Relaxed structures: Cmcm CsCuO(100) on F-43m SiC(100)

2 cells of CsCuO(100) on 10 of SiC(100), with [001] along [02-1]; the film is strained by −1.1% and −4.8% in the plane and +2.3% along its normal. The learned potential PET-MAD placed the film on the substrate, for up to three pairs of terminations. DFT then relaxed up to 6 Å on each side of the interface, with the rest of the substrate held and the rest of the film rigid, and the same atoms of each slab alone.

The strained slab of Cmcm CsCuO(100) alone (32 Cs, 32 Cu and 32 O atoms), relaxed in r2SCAN+rVV10:
96
Lattice="-3.0762 9.2285 0 -9.2285 -3.0762 0 0 0 34.56" pbc="T T F"
Cs -2.296 4.05 6.548
Cs -4.939 0.602 6.556
Cs -6.478 5.216 6.557
Cs -3.834 8.661 6.554
Cu -7.466 -1.517 6.652
O -9.133 -0.791 6.665
Cu -8.233 0.79 6.655
O -7.334 2.372 6.675
Cu -9.003 3.097 6.657
O -10.671 3.824 6.669
Cu -9.771 5.405 6.654
O -8.873 6.987 6.67
O -4.503 0.754 9.547
Cu -3.613 2.332 9.55
O -2.725 3.91 9.544
Cu -4.383 4.639 9.549
O -6.041 5.368 9.548
O -4.263 8.524 9.549
Cs -9.421 -0.884 9.637
Cu -2.845 0.024 9.551
Cs -7.032 2.468 9.642
Cs -10.959 3.727 9.64
Cu -5.152 6.946 9.553
Cs -8.573 7.086 9.639
Cu -7.448 -1.528 12.678
O -9.118 -0.801 12.679
Cs -4.801 0.622 12.679
Cu -8.219 0.777 12.679
O -7.319 2.355 12.68
Cu -8.986 3.087 12.678
O -10.656 3.814 12.679
Cs -2.404 4.006 12.679
Cs -6.339 5.236 12.679
Cu -9.757 5.392 12.679
O -8.857 6.97 12.68
Cs -3.942 8.62 12.679
Cs -9.415 -0.916 15.752
Cu -2.834 0.01 15.751
O -4.504 0.737 15.752
Cu -3.605 2.316 15.752
Cs -7.019 2.468 15.752
Cs -10.953 3.698 15.752
O -2.705 3.893 15.754
Cu -4.372 4.625 15.751
O -6.042 5.352 15.752
Cu -5.143 6.93 15.752
Cs -8.557 7.082 15.752
O -4.243 8.508 15.754
Cu -7.448 -1.528 18.825
O -9.118 -0.801 18.825
Cs -4.801 0.622 18.825
Cu -8.219 0.777 18.825
O -7.319 2.355 18.827
Cu -8.986 3.087 18.825
O -10.656 3.814 18.825
Cs -2.404 4.006 18.826
Cs -6.339 5.236 18.825
Cu -9.757 5.392 18.825
O -8.857 6.97 18.827
Cs -3.942 8.62 18.826
Cs -9.415 -0.916 21.898
Cu -2.834 0.01 21.898
O -4.504 0.737 21.898
Cu -3.605 2.316 21.898
Cs -7.019 2.468 21.899
Cs -10.953 3.698 21.898
O -2.705 3.893 21.9
Cu -4.372 4.625 21.898
O -6.042 5.352 21.898
Cu -5.143 6.93 21.898
Cs -8.557 7.082 21.899
O -4.243 8.508 21.9
Cs -4.811 0.635 24.925
Cs -2.41 4.003 24.928
Cs -6.349 5.249 24.925
Cs -3.949 8.617 24.928
Cu -7.451 -1.527 25.034
O -9.117 -0.804 25.047
Cu -8.228 0.777 25.036
O -7.328 2.354 25.046
Cu -8.989 3.087 25.034
O -10.655 3.81 25.047
Cu -9.766 5.391 25.036
O -8.866 6.969 25.046
Cu -2.837 0.005 27.944
O -4.51 0.724 27.926
Cu -3.614 2.307 27.943
O -2.708 3.887 27.926
Cu -4.375 4.619 27.944
O -6.048 5.338 27.926
Cu -5.152 6.922 27.943
O -4.246 8.501 27.926
Cs -9.537 -0.942 28.024
Cs -6.915 2.499 28.022
Cs -11.075 3.673 28.024
Cs -8.453 7.113 28.022

The interface (90 C, 32 Cs, 32 Cu, 32 O and 90 Si atoms), relaxed in r2SCAN+rVV10:
276
Lattice="-3.0762 9.2285 0 -9.2285 -3.0762 0 0 0 57.6" pbc="T T F"
C -4.616 0.035 7.179
C -7.692 3.111 7.179
C -1.539 3.111 7.179
C -10.768 6.187 7.179
C -4.616 6.187 7.179
Si -9.495 0.005 8.336
Si -5.89 0.003 8.338
Si -3.343 0.005 8.336
Si -8.966 3.08 8.338
Si -6.419 3.081 8.336
Si -2.813 3.08 8.338
Si -12.042 6.156 8.338
Si -9.495 6.157 8.336
Si -5.89 6.156 8.338
Si -3.343 6.157 8.336
C -9.232 -1.535 9.387
C -6.149 -1.536 9.387
C -9.225 1.54 9.387
C -6.156 1.541 9.387
C -3.073 1.54 9.387
C -9.232 4.617 9.387
C -6.149 4.617 9.387
C -3.08 4.617 9.387
C -6.156 7.693 9.387
C -3.073 7.693 9.387
Si -7.69 -1.525 10.485
Si -7.69 1.529 10.487
Si -1.538 1.529 10.487
Si -10.766 1.551 10.485
Si -4.614 1.551 10.485
Si -10.766 4.606 10.487
Si -7.69 4.627 10.485
Si -4.614 4.605 10.487
Si -7.69 7.682 10.487
Si -4.614 7.704 10.485
C -7.69 0.002 11.565
C -4.616 0.002 11.56
C -1.538 0.002 11.565
C -10.767 3.078 11.565
C -7.692 3.078 11.56
C -4.614 3.078 11.565
C -1.54 3.078 11.56
C -10.768 6.154 11.56
C -7.69 6.154 11.565
C -4.616 6.154 11.56
Si -9.23 0 12.656
Si -6.152 0 12.657
Si -3.078 0 12.656
Si 0 0 12.657
Si -9.228 3.077 12.657
Si -6.154 3.076 12.656
Si -3.076 3.077 12.657
Si -9.23 6.153 12.656
Si -6.152 6.153 12.657
Si -3.078 6.153 12.656
C -9.229 -1.538 13.735
C -6.152 -1.538 13.735
C -9.229 1.538 13.735
C -6.152 1.538 13.735
C -3.076 1.538 13.735
C -9.229 4.614 13.735
C -6.152 4.614 13.735
C -3.076 4.614 13.735
C -6.152 7.69 13.735
C -3.076 7.69 13.735
Si -7.69 -1.538 14.823
Si -4.614 -1.538 14.823
Si -7.69 1.538 14.823
Si -4.614 1.538 14.823
Si -1.538 1.538 14.823
Si -10.767 4.614 14.823
Si -7.69 4.614 14.823
Si -4.614 4.614 14.823
Si -1.538 4.614 14.823
Si -4.614 7.69 14.823
C -7.69 0 15.911
C -4.614 0 15.911
C -1.538 0 15.911
C -10.767 3.076 15.911
C -7.69 3.076 15.911
C -4.614 3.076 15.911
C -1.538 3.076 15.911
C -10.767 6.152 15.911
C -7.69 6.152 15.911
C -4.614 6.152 15.911
Si -9.229 0 16.998
Si -6.152 0 16.998
Si -3.076 0 16.998
Si 0 0 16.998
Si -9.229 3.076 16.998
Si -6.152 3.076 16.998
Si -3.076 3.076 16.998
Si -9.229 6.152 16.998
Si -6.152 6.152 16.998
Si -3.076 6.152 16.998
C -9.229 -1.538 18.086
C -6.152 -1.538 18.086
C -9.229 1.538 18.086
C -6.152 1.538 18.086
C -3.076 1.538 18.086
C -9.229 4.614 18.086
C -6.152 4.614 18.086
C -3.076 4.614 18.086
C -6.152 7.69 18.086
C -3.076 7.69 18.086
Si -7.69 -1.538 19.173
Si -4.614 -1.538 19.173
Si -7.69 1.538 19.173
Si -4.614 1.538 19.173
Si -1.538 1.538 19.173
Si -10.767 4.614 19.173
Si -7.69 4.614 19.173
Si -4.614 4.614 19.173
Si -1.538 4.614 19.173
Si -4.614 7.69 19.173
C -7.69 0 20.261
C -4.614 0 20.261
C -1.538 0 20.261
C -10.767 3.076 20.261
C -7.69 3.076 20.261
C -4.614 3.076 20.261
C -1.538 3.076 20.261
C -10.767 6.152 20.261
C -7.69 6.152 20.261
C -4.614 6.152 20.261
Si -9.229 0.001 21.345
Si -6.151 -0.002 21.343
Si -6.152 3.077 21.347
Si -3.072 -0.004 21.358
Si -9.234 3.083 21.358
Si -3.081 3.077 21.35
Si -9.232 6.148 21.359
Si -6.147 6.155 21.359
Si -3.083 6.154 21.356
Si -3.076 9.22 21.353
C -9.218 -1.544 22.418
C -6.145 -1.537 22.429
C -9.234 1.541 22.429
C -6.149 1.536 22.409
C -3.083 1.538 22.437
C -6.157 4.614 22.435
C -3.099 4.616 22.435
C -9.251 4.615 22.461
C -6.127 7.691 22.455
C -3.083 7.684 22.456
Si -7.684 -1.512 23.516
Si -4.6 -1.525 23.52
Si -7.674 1.528 23.502
Si -4.638 1.531 23.527
Si -1.526 1.557 23.493
Si -7.694 4.612 23.532
Si -4.636 4.579 23.544
Si -1.557 4.603 23.505
Si -10.799 4.618 23.571
Si -4.595 7.677 23.584
C -7.679 0.012 24.587
C -4.615 0.004 24.599
C -1.507 0.017 24.634
C -10.8 3.071 24.645
C -7.684 3.055 24.567
C -4.638 3.056 24.638
C -1.535 3.074 24.552
C -7.69 6.171 24.573
C -4.613 6.109 24.687
C -10.79 6.17 24.651
Si -9.238 -2.61 25.655
Si -6.154 -0.005 25.713
Si -9.238 0.116 25.696
Si -3.094 0.159 25.709
Si -6.199 2.909 25.731
Si -9.204 2.97 25.685
Si -3.046 2.974 25.712
Si -3.064 5.706 25.684
Si -9.208 6.167 25.671
Si -6.212 6.179 25.747
O -6.089 -1.557 26.418
C -9.182 4.587 26.656
C -5.856 7.795 26.66
C -9.344 -1.308 26.832
C -6.156 1.452 26.808
C -2.857 4.391 26.832
Cu -7.095 4.683 27.319
Cu -4.947 7.241 28.117
Cu -9.386 4.686 28.468
Cs -9.53 1.567 29.016
Cs -2.119 1.068 29.077
O -7.596 4.555 29.081
Cs -6.73 -1.293 29.166
Cs -4.866 3.664 29.305
Cu -2.808 7.406 29.601
O -4.495 6.813 29.798
O -10.373 4.808 30.036
Cs -8.149 3.908 31.909
Cs -6.601 7.696 31.948
O -6.56 -0.469 32.113
Cu -8.143 0.411 32.135
Cu -5.841 1.191 32.131
O -9.73 1.281 32.134
Cu -1.235 2.709 32.14
O -1.975 1.054 32.162
Cu -3.546 1.95 32.21
O -5.112 2.847 32.21
Cs -3.294 5.417 32.245
Cs -11.41 6.259 32.284
Cs -6.46 -0.764 35.192
Cs -1.846 0.774 35.192
Cs -9.806 1.646 35.192
Cs -5.191 3.184 35.192
O -8.089 4.158 35.193
Cu -9.674 5.053 35.191
O -3.474 5.696 35.193
Cu -7.367 5.825 35.192
O -11.258 5.953 35.192
Cu -5.06 6.591 35.191
Cu -2.752 7.363 35.192
O -6.643 7.491 35.192
O -6.551 -0.456 38.267
Cu -8.136 0.439 38.264
O -1.936 1.082 38.267
Cu -5.829 1.211 38.265
O -9.72 1.339 38.265
Cu -3.522 1.977 38.264
Cu -1.214 2.749 38.265
O -5.105 2.877 38.265
Cs -7.999 3.85 38.266
Cs -3.384 5.388 38.266
Cs -11.344 6.26 38.265
Cs -6.73 7.798 38.265
Cs -6.46 -0.764 41.339
Cs -1.846 0.774 41.339
Cs -9.806 1.646 41.338
Cs -5.191 3.184 41.338
O -8.089 4.158 41.34
Cu -9.674 5.053 41.338
O -3.474 5.696 41.34
Cu -7.367 5.825 41.338
O -11.258 5.953 41.338
Cu -5.06 6.591 41.338
Cu -2.752 7.363 41.338
O -6.643 7.491 41.338
O -6.551 -0.456 44.413
Cu -8.136 0.439 44.411
O -1.936 1.082 44.413
Cu -5.829 1.211 44.411
O -9.72 1.339 44.411
Cu -3.522 1.977 44.411
Cu -1.214 2.749 44.411
O -5.105 2.877 44.411
Cs -7.999 3.85 44.412
Cs -3.384 5.388 44.412
Cs -11.344 6.26 44.411
Cs -6.73 7.798 44.411
Cs -6.461 -0.757 47.442
Cs -1.847 0.781 47.442
Cs -9.822 1.646 47.439
Cs -5.208 3.184 47.439
Cu -9.676 5.055 47.548
Cu -7.371 5.832 47.549
Cu -5.062 6.593 47.548
Cu -2.757 7.37 47.549
O -8.093 4.166 47.559
O -3.479 5.704 47.559
O -11.254 5.955 47.56
O -6.64 7.493 47.56
O -6.547 -0.45 50.439
O -1.933 1.088 50.439
O -9.713 1.352 50.439
O -5.098 2.89 50.439
Cu -8.133 0.445 50.457
Cu -5.827 1.223 50.456
Cu -3.519 1.983 50.457
Cu -1.213 2.761 50.456
Cs -7.961 3.749 50.535
Cs -3.347 5.287 50.535
Cs -11.396 6.373 50.538
Cs -6.782 7.91 50.538
